Relaxed structures from a DFT study of an O vacancy near the interface of amorphous HfO2 on amorphous In3GaZn2O8

They can include metastable forms and reference structures, such as a clean host or a free molecule. Learned potentials proposed many of the starting structures, and made any amorphous part.

A reaction's end (Ga10H2Hf40In30O159Zn20, charge +2), relaxed in r2SCAN:
261
Lattice="11 0 0 0 11 0 0 0 26.6804" pbc="T T T"
O 4.363 5.723 0.345
In 1.73 9.254 0.293
O 5.085 10.978 0.513
Ga 0.841 4.08 0.741
O 3.478 8.248 0.737
O 10.511 5.387 0.914
In 9.625 1.832 0.955
Zn 5.073 1.854 1.067
O 0.407 7.779 1.137
O 6.994 5.286 1.436
Zn 6.912 7.384 1.44
O 7.431 9.644 1.49
O 8.861 7.334 1.607
In 9.632 9.382 1.808
O 0.571 2.615 1.905
O 0.715 10.197 1.933
In 1.858 0.951 2.046
O 1.941 5.031 2.001
In 4.858 9.491 1.975
In 3.661 6.484 2.121
Zn 7.232 0.396 2.3
In 8.878 5.252 2.329
O 3.563 2.156 2.388
Ga 0.737 6.446 2.411
O 9.247 0.398 2.477
O 6.395 2.243 2.524
Zn 5.92 4.098 2.465
O 9.126 3.187 2.747
O 5.387 7.592 2.768
O 3.138 10.401 2.959
Zn 3.02 3.774 3.305
O 2.124 7.311 3.314
O 4.59 4.998 3.483
O 5.799 10.682 3.548
O 10.523 5.875 3.67
Zn 4.296 0.882 3.779
In 1.573 9.223 3.753
O 10.293 9.075 3.903
Zn 7.754 2.409 3.95
In 10.974 3.418 3.951
O 0.703 1.291 4.217
O 7.898 5.616 4.222
In 9.975 0.123 4.508
In 5.78 6.563 4.652
In 9.252 7.361 4.661
O 1.853 3.846 4.835
O 8.028 0.669 4.929
O 7.292 8.068 4.893
In 6.655 9.921 5.322
O 3.524 1.383 5.42
O 7.057 3.073 5.65
O 9.79 3.655 5.633
O 3.873 6.88 5.731
Ga 8.082 4.637 5.828
O 1.891 9.178 5.816
In 1.562 1.371 6.17
In 2.615 5.246 6.19
O 6.307 5.462 6.331
O 4.757 9.704 6.353
O 10.739 0.093 6.495
O 9.899 7.978 6.533
Ga 3.413 8.427 6.59
Ga 4.247 0.427 6.82
Zn 5.481 3.564 6.8
In 7.631 1.417 6.932
Zn 0.321 9.209 6.943
O 7.494 10.344 7.189
O 5.567 1.553 7.38
O 8.799 5.357 7.417
O 1.008 5.567 7.422
O 3.796 4.159 7.46
In 10.553 4.023 7.641
O 2.723 0.407 7.829
O 0.85 2.338 7.914
Ga 9.127 7.107 7.907
O 9.071 2.325 8.067
Zn 6.457 6.043 8.117
O 2.987 8.092 8.409
In 10.345 0.599 8.521
O 6.35 4.044 8.743
O 7.534 7.592 8.736
O 0.542 9.764 8.847
Zn 1.402 6.688 8.951
In 7.04 9.716 9.083
O 10.398 7.039 9.249
Zn 2.127 2.055 9.347
Zn 5.397 1.304 9.368
In 2.648 9.963 9.414
In 4.355 4.456 9.479
O 4.909 10.374 9.6
O 7.261 1.088 9.654
In 8.011 3.33 9.702
O 5.332 6.406 9.721
O 9.096 10.022 9.703
O 10.025 4.259 9.773
O 4.007 2.463 9.886
O 2.693 5.628 10.157
Ga 10.533 8.792 10.226
O 10.436 1.23 10.476
In 3.729 7.393 10.585
O 2.323 0.517 10.729
Ga 9.782 5.923 10.744
O 1.336 7.916 10.695
In 6.974 7.084 11.006
O 7.974 5.271 11.125
In 8.539 0.536 11.206
O 1.648 2.995 11.17
O 6.634 9.133 11.161
O 9.144 7.662 11.291
In 10.595 3.068 11.556
O 3.503 9.145 11.624
Ga 5.11 10.143 11.557
O 8.457 2.654 11.688
Zn 0.737 0.382 11.761
In 3.576 1.95 11.916
In 2.069 4.839 12.036
O 10.833 9.678 12.031
O 4.047 4.063 12.146
O 10.934 5.303 12.099
O 5.446 0.907 12.231
O 5.211 6.818 12.427
In 1.38 8.341 12.745
Zn 8.04 4.211 12.813
O 10.808 1.497 13.114
In 9.116 8.756 13.058
O 8.177 10.725 13.074
Ga 4.982 5.175 13.222
O 2.204 6.46 13.465
O 2.641 1.006 13.569
H 9.387 4.282 13.715
O 5.193 9.894 13.671
O 6.453 4.259 13.821
O 1.186 3.872 13.927
O 10.676 7.566 13.878
O 7.594 7.673 13.912
Zn 5.729 8.046 13.89
Hf 6.334 0.464 14.209
Hf 0.113 5.651 14.29
Zn 3.385 10.347 14.341
Zn 9.699 0.556 14.481
H 9.886 3.006 14.546
Hf 1.221 1.966 14.617
O 2.201 8.8 14.69
O 4.291 5.341 14.985
O 5.165 1.975 15.067
O 0.407 0.062 15.413
O 8.046 0.489 15.399
O 10.183 2.609 15.393
Hf 3.053 6.988 15.376
Zn 8.067 6.755 15.466
O 4.834 7.997 15.643
O 9.641 5.623 15.685
Hf 5.731 3.924 15.754
O 1.362 5.974 15.969
O 2.367 2.394 16.221
O 5.806 10.802 16.161
O 3.056 10.761 16.28
O 7.379 2.81 16.41
O 6.977 5.379 16.453
Hf 9.055 3.935 16.672
Hf 1.32 9.789 16.653
Hf 4.303 1.239 16.852
O 7.597 7.95 17.008
Hf 5.755 8.97 17.166
Hf 7.753 0.926 17.32
O 4.581 3.434 17.33
O 2.493 7.876 17.323
O 10.738 8.234 17.353
O 0.071 4.145 17.594
O 9.45 10.708 17.678
Hf 1.97 3.346 17.906
Hf 0.819 6.562 17.875
O 9.238 2.158 18.17
O 5.899 1.292 18.308
Hf 8.999 8.816 18.337
O 8.627 4.775 18.36
Hf 6.992 6.102 18.393
O 5.291 7.416 18.426
O 4.467 9.923 18.508
O 7.187 10.037 18.489
O 1.254 10.685 18.453
O 3.318 1.894 18.665
O 2.215 5.174 18.784
O 0.86 2.157 19.112
Hf 10.467 0.575 19.234
O 5.942 4.832 19.347
Hf 3.621 8.182 19.432
Hf 5.194 3.015 19.455
Hf 10.1 3.703 19.506
O 8.311 7.226 19.51
O 10.704 5.887 19.567
O 1.495 7.692 19.711
O 10.021 9.47 19.972
Hf 5.886 10.723 20.033
Hf 2.484 0.686 20.102
O 6.809 2.45 20.474
O 4.495 1.051 20.718
O 9.813 1.948 20.693
Hf 1.543 5.757 20.741
O 3.619 6.603 20.713
O 2.687 9.713 20.73
O 8.761 4.497 20.808
O 5.059 9.054 20.898
O 0.61 0.183 21.001
O 0.521 3.973 21.068
O 4.266 3.701 21.155
Hf 9.286 6.371 21.186
Hf 0.681 9.082 21.222
O 7.33 10.659 21.361
O 2.275 1.911 21.73
O 0.116 6.987 21.903
Hf 7.471 3.465 21.991
Hf 0.289 2.109 22.128
O 8.014 7.638 22.104
Hf 4.418 5.499 22.266
O 6.43 5.201 22.386
O 2.269 5.637 22.606
Hf 3.901 9.129 22.622
Hf 4.137 2.148 22.669
Hf 8.193 9.55 22.68
O 1.96 8.568 22.829
O 10.215 9.41 22.792
O 4.194 0.028 23.114
O 8.883 5.427 23.12
O 6.186 2.343 23.239
O 8.909 2.618 23.259
O 4.82 7.375 23.285
O 4.047 4.044 23.642
O 0.597 0.666 23.736
O 0.45 3.242 23.821
Hf 7.265 6.605 23.831
Hf 1.355 6.886 23.89
O 7.272 8.666 24.28
O 8.621 10.939 24.252
Hf 9.741 4.198 24.54
O 3.212 1.826 24.561
Hf 7.519 1.707 24.69
Hf 10.499 10.244 24.718
O 6.133 0.192 24.924
O 10.93 5.907 24.928
O 3.751 9.189 24.86
O 5.751 5.783 24.997
O 2.807 6.31 25.092
Hf 4.127 0.112 25.273
Hf 1.185 1.881 25.294
O 0.59 8.506 25.255
O 8.05 3.52 25.474
O 8.382 6.289 25.532
Hf 3.879 4.301 25.618
Hf 4.496 7.377 25.62
Hf 7.273 9.898 26.103
O 10.849 0.553 26.217
O 10.603 3.115 26.194
O 9.286 9.152 26.227
O 5.316 3.119 26.334
O 2.177 3.504 26.286
Zn 6.774 4.69 26.308
Hf 10.023 7.11 26.375
O 2.391 0.305 26.517
O 7.928 0.968 26.643
O 6.051 8.279 26.574

A reaction's end (Ga10H2Hf40In30O159Zn20, charge +2), relaxed in r2SCAN:
261
Lattice="11 0 0 0 11 0 0 0 26.6804" pbc="T T T"
O 4.383 5.723 0.343
In 1.74 9.249 0.293
O 5.096 10.982 0.512
Ga 0.846 4.075 0.742
O 3.489 8.245 0.732
O 10.517 5.381 0.911
In 9.633 1.825 0.95
Zn 5.074 1.854 1.069
O 0.423 7.769 1.132
O 7.005 5.285 1.427
Zn 6.918 7.381 1.441
O 7.444 9.644 1.488
O 8.868 7.33 1.591
In 9.636 9.379 1.805
O 0.579 2.609 1.907
O 0.717 10.189 1.933
In 1.864 0.942 2.028
O 1.948 5.03 1.997
In 4.861 9.488 1.964
In 3.666 6.484 2.112
Zn 7.236 0.398 2.288
In 8.885 5.25 2.326
O 3.564 2.152 2.388
Ga 0.745 6.442 2.412
O 9.253 0.396 2.475
O 6.402 2.245 2.517
Zn 5.924 4.101 2.454
O 9.132 3.185 2.744
O 5.39 7.591 2.767
O 3.136 10.394 2.955
Zn 3.022 3.772 3.301
O 2.132 7.307 3.316
O 4.593 4.996 3.478
O 5.793 10.683 3.535
O 10.523 5.881 3.666
Zn 4.286 0.875 3.778
In 1.574 9.218 3.755
Zn 7.755 2.409 3.943
In 10.974 3.408 3.949
O 10.292 9.067 3.906
O 0.687 1.289 4.231
O 7.896 5.609 4.221
In 9.967 0.111 4.51
In 5.773 6.556 4.649
In 9.249 7.353 4.662
O 1.849 3.857 4.824
O 8.018 0.659 4.912
O 7.287 8.058 4.888
In 6.634 9.906 5.301
O 3.506 1.37 5.416
O 7.052 3.066 5.645
O 9.791 3.677 5.627
O 3.871 6.88 5.746
Ga 8.073 4.631 5.829
O 1.873 9.161 5.823
In 1.544 1.35 6.178
In 2.6 5.253 6.181
O 6.296 5.456 6.329
O 4.742 9.694 6.357
O 10.725 0.067 6.505
O 9.88 7.946 6.548
Ga 3.395 8.421 6.607
Ga 4.231 0.418 6.817
Zn 5.462 3.558 6.788
In 7.609 1.391 6.908
Zn 0.303 9.181 6.954
O 7.477 10.323 7.164
O 5.548 1.55 7.369
O 3.774 4.154 7.449
O 8.771 5.324 7.444
O 0.994 5.581 7.416
In 10.561 4.027 7.625
O 2.702 0.4 7.819
O 0.834 2.334 7.915
Ga 9.084 7.087 7.918
O 9.082 2.295 8.012
Zn 6.407 6.039 8.118
O 2.954 8.095 8.428
In 10.329 0.563 8.532
O 6.309 4.027 8.727
O 7.486 7.587 8.729
O 0.525 9.731 8.866
Zn 1.351 6.692 8.959
In 6.993 9.716 9.056
O 10.339 7.015 9.273
Zn 5.375 1.33 9.365
Zn 2.094 2.067 9.355
In 2.63 9.985 9.418
In 4.313 4.456 9.469
O 7.245 1.07 9.602
In 8.026 3.312 9.571
O 4.87 10.405 9.588
O 5.284 6.399 9.724
O 9.061 9.99 9.692
O 10.01 4.255 9.775
O 3.974 2.47 9.902
O 2.643 5.614 10.152
Ga 10.499 8.77 10.25
O 10.377 1.209 10.487
In 3.676 7.381 10.59
O 2.261 0.544 10.72
O 1.254 7.834 10.745
Ga 9.714 5.91 10.773
O 7.884 5.279 11.026
In 6.925 7.117 11.008
O 6.571 9.148 11.127
In 8.483 0.495 11.187
O 1.592 3.02 11.165
O 9.098 7.649 11.335
In 10.538 3.043 11.549
O 8.384 2.652 11.599
O 3.431 9.17 11.567
Ga 5.06 10.164 11.552
Zn 0.709 0.407 11.821
In 3.527 1.959 11.934
In 2.004 4.849 12.027
O 10.805 9.69 12.024
O 5.417 0.932 12.221
O 4.004 4.078 12.159
O 10.727 5.206 12.219
O 5.143 6.847 12.432
Zn 7.487 4.048 12.457
In 1.388 8.4 12.757
O 8.071 10.71 13.041
O 10.76 1.547 13.133
In 9.104 8.79 13.097
Ga 4.83 5.236 13.278
O 2.198 6.481 13.429
O 2.566 1.002 13.546
O 5.132 9.899 13.636
O 6.381 4.396 13.848
H 8.88 2.967 13.904
O 1.213 3.943 13.949
O 10.686 7.636 13.911
O 7.574 7.685 13.91
Zn 5.718 8.076 13.885
H 8.799 3.692 14.072
Hf 6.332 0.435 14.199
Hf 0.173 5.741 14.292
Zn 3.34 10.405 14.342
Zn 9.774 0.663 14.659
Hf 1.171 2.071 14.656
O 2.25 8.788 14.69
O 4.191 5.317 15.031
O 5.207 1.974 15.073
O 9.469 5.342 15.27
O 8.05 0.522 15.384
Zn 7.965 6.654 15.432
Hf 3.077 7.026 15.42
O 0.457 10.921 15.35
O 10.437 2.395 15.659
O 4.868 7.987 15.656
Hf 5.729 3.945 15.804
O 1.318 6.061 15.977
O 5.83 10.772 16.147
O 2.446 2.386 16.206
O 3.087 10.74 16.295
O 7.434 2.875 16.405
O 6.735 5.53 16.467
Hf 9.276 3.745 16.553
Hf 1.339 9.779 16.663
Hf 4.319 1.219 16.84
O 7.672 7.955 16.986
Hf 5.816 8.943 17.178
Hf 7.767 0.936 17.318
O 4.575 3.444 17.36
O 2.561 7.855 17.355
O 10.785 8.221 17.372
O 0.167 4.212 17.584
O 9.477 10.731 17.664
Hf 2.046 3.342 17.9
Hf 0.875 6.565 17.927
O 8.74 4.839 18.146
O 9.233 2.168 18.217
O 5.926 1.299 18.29
Hf 9.038 8.823 18.326
Hf 7.078 6.063 18.396
O 5.359 7.425 18.466
O 4.519 9.919 18.515
O 7.226 10.05 18.485
O 1.269 10.71 18.458
O 3.346 1.866 18.663
O 2.27 5.166 18.813
O 0.88 2.194 19.099
Hf 10.488 0.602 19.231
O 6.028 4.788 19.351
Hf 3.685 8.182 19.444
Hf 5.226 3.003 19.465
Hf 10.12 3.747 19.465
O 8.37 7.248 19.512
O 10.739 5.899 19.581
O 1.538 7.691 19.73
O 10.06 9.492 19.964
Hf 5.918 10.735 20.032
Hf 2.503 0.688 20.108
O 6.829 2.401 20.486
O 4.516 1.051 20.723
O 9.833 1.989 20.692
O 8.705 4.538 20.684
O 3.659 6.608 20.735
O 2.712 9.723 20.734
Hf 1.58 5.757 20.762
O 5.092 9.068 20.914
O 0.627 0.204 21.005
O 0.507 4.001 21.079
O 4.293 3.706 21.155
Hf 9.318 6.37 21.178
Hf 0.705 9.094 21.218
O 7.363 10.647 21.362
O 2.296 1.933 21.727
O 0.148 6.992 21.911
Hf 7.524 3.457 21.966
Hf 0.304 2.13 22.122
O 8.045 7.624 22.109
Hf 4.451 5.496 22.277
O 6.457 5.185 22.389
O 2.298 5.632 22.621
Hf 3.923 9.133 22.626
Hf 4.159 2.151 22.669
Hf 8.215 9.539 22.682
O 1.983 8.576 22.833
O 10.237 9.409 22.789
O 4.207 0.035 23.117
O 8.908 5.377 23.069
O 6.216 2.35 23.225
O 8.937 2.608 23.254
O 4.845 7.375 23.292
O 4.071 4.039 23.649
O 0.61 0.67 23.733
O 0.468 3.25 23.828
Hf 7.29 6.586 23.819
Hf 1.376 6.892 23.888
O 7.292 8.648 24.282
O 8.636 10.927 24.252
Hf 9.753 4.205 24.545
O 3.225 1.828 24.565
Hf 7.538 1.702 24.674
Hf 10.519 10.245 24.713
O 6.148 0.19 24.919
O 10.954 5.907 24.923
O 3.773 9.191 24.86
O 5.777 5.783 24.996
O 2.825 6.311 25.097
Hf 4.141 0.114 25.273
Hf 1.196 1.883 25.288
O 0.606 8.505 25.254
O 8.06 3.51 25.465
O 8.427 6.248 25.495
Hf 3.881 4.303 25.621
Hf 4.52 7.375 25.61
Hf 7.29 9.895 26.097
O 10.864 0.551 26.216
O 10.611 3.112 26.195
O 9.301 9.144 26.222
O 5.319 3.123 26.342
O 2.185 3.501 26.291
Zn 6.778 4.67 26.305
Hf 10.041 7.108 26.37
O 2.404 0.3 26.52
O 7.941 0.963 26.637
O 6.063 8.282 26.579

A reaction's end (Ga10H2Hf40In30O159Zn20, charge +2), relaxed in r2SCAN:
261
Lattice="11 0 0 0 11 0 0 0 26.6804" pbc="T T T"
O 4.395 5.735 0.344
In 1.756 9.261 0.291
O 5.109 10.994 0.513
Ga 0.861 4.087 0.743
O 3.505 8.258 0.736
In 9.647 1.838 0.948
O 10.534 5.396 0.91
Zn 5.09 1.866 1.07
O 0.436 7.784 1.132
O 7.02 5.295 1.426
Zn 6.933 7.391 1.438
O 7.459 9.657 1.486
O 8.882 7.343 1.586
In 9.653 9.393 1.802
O 0.594 2.622 1.906
O 0.737 10.203 1.934
In 1.883 0.957 2.031
O 1.963 5.042 2
In 4.88 9.502 1.969
In 3.683 6.497 2.115
Zn 7.253 0.41 2.291
In 8.901 5.267 2.324
O 3.582 2.166 2.393
Ga 0.762 6.457 2.412
O 9.27 0.41 2.475
O 6.422 2.26 2.513
Zn 5.939 4.115 2.46
O 9.151 3.203 2.742
O 5.41 7.605 2.768
O 3.157 10.41 2.96
Zn 3.041 3.786 3.307
O 2.149 7.321 3.317
O 4.609 5.013 3.483
O 5.817 10.697 3.543
O 10.54 5.897 3.666
Zn 4.308 0.889 3.784
In 1.593 9.233 3.755
Zn 7.776 2.427 3.936
In 10.994 3.427 3.949
O 10.31 9.086 3.901
O 0.717 1.306 4.226
O 7.913 5.637 4.216
In 9.994 0.131 4.508
In 5.793 6.581 4.652
In 9.27 7.376 4.663
O 1.869 3.871 4.832
O 8.045 0.682 4.914
O 7.308 8.083 4.903
In 6.664 9.935 5.316
O 3.545 1.4 5.425
O 7.068 3.095 5.632
O 9.808 3.691 5.625
O 3.892 6.905 5.745
Ga 8.095 4.658 5.823
O 1.899 9.189 5.822
In 1.578 1.381 6.175
In 2.626 5.274 6.184
O 6.32 5.48 6.33
O 4.771 9.724 6.366
O 10.753 0.099 6.503
O 9.905 7.992 6.54
Ga 3.422 8.45 6.605
Ga 4.268 0.451 6.832
Zn 5.49 3.587 6.796
In 7.643 1.439 6.9
Zn 0.334 9.216 6.958
O 7.503 10.374 7.182
O 5.586 1.583 7.387
O 8.802 5.367 7.424
O 1.018 5.604 7.415
O 3.801 4.18 7.455
In 10.578 4.053 7.628
O 2.732 0.427 7.821
O 0.862 2.362 7.911
Ga 9.111 7.126 7.906
O 9.101 2.333 8.022
Zn 6.444 6.064 8.12
O 2.977 8.123 8.424
In 10.353 0.603 8.527
O 6.349 4.063 8.735
O 7.515 7.624 8.723
O 0.549 9.767 8.871
Zn 1.381 6.714 8.957
In 7.026 9.747 9.068
Zn 2.13 2.099 9.349
O 10.369 7.054 9.258
Zn 5.417 1.367 9.386
In 2.663 10.01 9.416
In 4.352 4.483 9.474
In 8.052 3.336 9.619
O 4.924 10.44 9.581
O 7.288 1.171 9.675
O 5.312 6.435 9.718
O 9.082 10.038 9.698
O 10.039 4.282 9.773
O 4.005 2.5 9.908
O 2.675 5.633 10.154
Ga 10.52 8.802 10.247
O 10.404 1.256 10.477
In 3.697 7.404 10.591
O 2.295 0.573 10.71
Ga 9.754 5.945 10.749
O 1.28 7.851 10.743
O 7.92 5.328 11.01
In 6.947 7.155 11
O 6.61 9.184 11.142
In 8.54 0.541 11.217
O 1.634 3.046 11.165
O 9.128 7.683 11.32
O 3.46 9.204 11.542
In 10.591 3.073 11.57
Ga 5.088 10.194 11.553
O 8.459 2.746 11.691
Zn 0.744 0.412 11.797
In 3.555 1.978 11.944
In 2.045 4.869 12.036
O 10.824 9.704 12.021
O 5.436 0.949 12.229
O 4.041 4.095 12.169
O 10.761 5.245 12.199
O 5.15 6.872 12.42
Zn 7.637 4.209 12.537
In 1.383 8.399 12.76
O 10.782 1.515 13.102
In 9.113 8.793 13.098
O 8.13 10.733 13.064
Ga 4.876 5.26 13.271
O 2.205 6.492 13.434
O 2.568 1.02 13.546
H 7.723 2.134 13.54
O 5.142 9.918 13.633
O 1.201 3.938 13.933
O 6.442 4.474 13.874
O 10.682 7.634 13.917
O 7.573 7.674 13.883
Zn 5.721 8.098 13.877
Hf 6.347 0.438 14.237
H 7.611 2.309 14.27
Hf 0.153 5.725 14.28
Zn 3.344 10.42 14.339
Zn 9.729 0.647 14.607
Hf 1.141 2.055 14.647
O 2.245 8.803 14.686
O 4.194 5.316 15.017
O 5.185 1.979 15.079
O 9.408 5.275 15.162
Zn 7.929 6.628 15.405
Hf 3.067 7.031 15.409
O 0.443 10.964 15.372
O 8.059 0.335 15.461
O 10.32 2.42 15.521
O 4.867 7.983 15.645
Hf 5.699 3.95 15.8
O 1.3 6.067 15.966
O 2.408 2.383 16.207
O 5.782 10.777 16.157
O 3.071 10.745 16.296
O 7.427 2.831 16.354
Hf 9.247 3.745 16.525
O 6.732 5.507 16.478
Hf 1.325 9.798 16.664
Hf 4.308 1.217 16.846
O 7.669 7.939 16.981
Hf 5.816 8.938 17.171
Hf 7.776 0.918 17.336
O 2.559 7.857 17.345
O 4.561 3.449 17.362
O 10.781 8.228 17.366
O 0.155 4.181 17.548
O 9.489 10.727 17.7
Hf 2.04 3.342 17.899
Hf 0.882 6.58 17.919
O 8.738 4.849 18.13
O 9.238 2.172 18.199
O 5.925 1.3 18.295
Hf 9.037 8.818 18.326
Hf 7.077 6.063 18.4
O 5.356 7.426 18.46
O 4.518 9.917 18.515
O 7.223 10.044 18.477
O 1.271 10.713 18.468
O 3.343 1.866 18.667
O 2.259 5.17 18.802
O 0.877 2.198 19.106
Hf 10.491 0.603 19.248
O 6.024 4.788 19.35
Hf 10.117 3.751 19.445
Hf 3.686 8.186 19.444
Hf 5.225 3.002 19.468
O 8.366 7.249 19.514
O 10.742 5.902 19.563
O 1.543 7.697 19.725
O 10.063 9.475 19.974
Hf 5.915 10.734 20.029
Hf 2.503 0.694 20.116
O 6.832 2.408 20.487
O 4.519 1.053 20.726
O 9.828 2 20.689
O 8.704 4.546 20.668
O 3.662 6.604 20.726
O 2.715 9.728 20.738
Hf 1.581 5.759 20.756
O 5.092 9.068 20.914
O 0.625 0.208 21.015
O 0.501 4.01 21.072
O 4.294 3.708 21.156
Hf 9.325 6.372 21.171
Hf 0.707 9.094 21.22
O 7.369 10.644 21.35
O 2.297 1.941 21.731
O 0.155 6.995 21.903
Hf 7.535 3.465 21.964
Hf 0.302 2.143 22.121
O 8.057 7.628 22.108
Hf 4.457 5.502 22.273
O 6.463 5.191 22.386
O 2.303 5.635 22.616
Hf 3.928 9.141 22.628
Hf 4.165 2.159 22.67
Hf 8.224 9.543 22.678
O 1.99 8.58 22.835
O 10.246 9.412 22.794
O 4.214 0.042 23.119
O 8.916 5.377 23.06
O 6.226 2.358 23.223
O 8.951 2.614 23.251
O 4.847 7.38 23.29
O 4.081 4.049 23.65
O 0.615 0.682 23.734
O 0.477 3.261 23.826
Hf 7.301 6.591 23.817
Hf 1.389 6.895 23.886
O 8.645 10.934 24.248
O 7.299 8.655 24.278
Hf 9.762 4.216 24.545
O 3.235 1.837 24.565
Hf 7.549 1.71 24.671
Hf 10.529 10.253 24.712
O 6.158 0.199 24.918
O 10.965 5.915 24.92
O 3.783 9.2 24.863
O 5.789 5.795 24.997
O 2.837 6.319 25.097
Hf 4.152 0.124 25.274
Hf 1.205 1.893 25.287
O 0.617 8.513 25.256
O 8.068 3.52 25.46
O 8.444 6.256 25.488
Hf 3.892 4.314 25.621
Hf 4.532 7.385 25.612
Hf 7.302 9.905 26.095
O 10.875 0.56 26.216
O 10.622 3.124 26.194
O 9.312 9.154 26.22
O 5.329 3.134 26.342
O 2.196 3.513 26.289
Zn 6.788 4.677 26.306
Hf 10.056 7.12 26.367
O 2.416 0.312 26.521
O 7.955 0.973 26.633
O 6.077 8.293 26.578
